Relaxed crystal structures

TaWFeB2 (Cmmm), relaxed in r2SCAN:
{"group": "Cmmm", "cell": {"a": 8.31, "b": 8.141, "c": 3.203}, "sites": [["Fe", "4e", 0.25, 0.25, 0], ["Ta", "4h", 0.182, 0, 0.5], ["W", "4j", 0, 0.3206, 0.5], ["B", "4g", 0.3919, 0, 0], ["B", "4i", 0, 0.1118, 0]]}

W4MnFeB4 (P4/mbm), relaxed in r2SCAN:
{"group": "P4/mbm", "cell": {"a": 5.8, "c": 6.286}, "sites": [["Fe", "2a", 0, 0, 0], ["Mn", "2b", 0, 0, 0.5], ["W", "8k", 0.1773, 0.6773, 0.2497], ["B", "4g", 0.3879, 0.8879, 0], ["B", "4h", 0.3871, 0.8871, 0.5]]}

W4MnFeB4 (P4/m), relaxed in r2SCAN:
{"group": "P4/m", "cell": {"a": 5.799, "c": 3.143}, "sites": [["Fe", "1a", 0, 0, 0], ["Mn", "1c", 0.5, 0.5, 0], ["W", "4k", 0.176, 0.6789, 0.5], ["B", "4j", 0.3897, 0.8856, 0]]}

W4FeNiB4 (P4/mnc), relaxed in r2SCAN:
{"group": "P4/mnc", "cell": {"a": 5.73, "c": 6.339}, "sites": [["Fe", "2a", 0, 0, 0], ["Ni", "2b", 0, 0, 0.5], ["W", "8g", 0.1791, 0.6791, 0.25], ["B", "8h", 0.3902, 0.8858, 0]]}

W4FeCoB4 (P4/m), relaxed in r2SCAN:
{"group": "P4/m", "cell": {"a": 5.719, "c": 3.173}, "sites": [["Fe", "1a", 0, 0, 0], ["Co", "1c", 0.5, 0.5, 0], ["W", "4k", 0.1791, 0.6785, 0.5], ["B", "4j", 0.3912, 0.8827, 0]]}

Ta4FeNiB4 (P4/mnc), relaxed in r2SCAN:
{"group": "P4/mnc", "cell": {"a": 5.84, "c": 6.558}, "sites": [["Fe", "2a", 0, 0, 0], ["Ni", "2b", 0, 0, 0.5], ["Ta", "8g", 0.1813, 0.6813, 0.25], ["B", "8h", 0.3914, 0.8917, 0]]}

TiWFeB2 (Cmmm), relaxed in r2SCAN:
{"group": "Cmmm", "cell": {"a": 8.235, "b": 8.036, "c": 3.158}, "sites": [["Fe", "4e", 0.25, 0.25, 0], ["Ti", "4h", 0.1812, 0, 0.5], ["W", "4j", 0, 0.3204, 0.5], ["B", "4g", 0.3894, 0, 0], ["B", "4i", 0, 0.1098, 0]]}

W4FeCoB4 (P4/mnc), relaxed in r2SCAN:
{"group": "P4/mnc", "cell": {"a": 5.725, "c": 6.332}, "sites": [["Fe", "2a", 0, 0, 0], ["Co", "2b", 0, 0, 0.5], ["W", "8g", 0.1782, 0.6782, 0.25], ["B", "8h", 0.3916, 0.8824, 0]]}
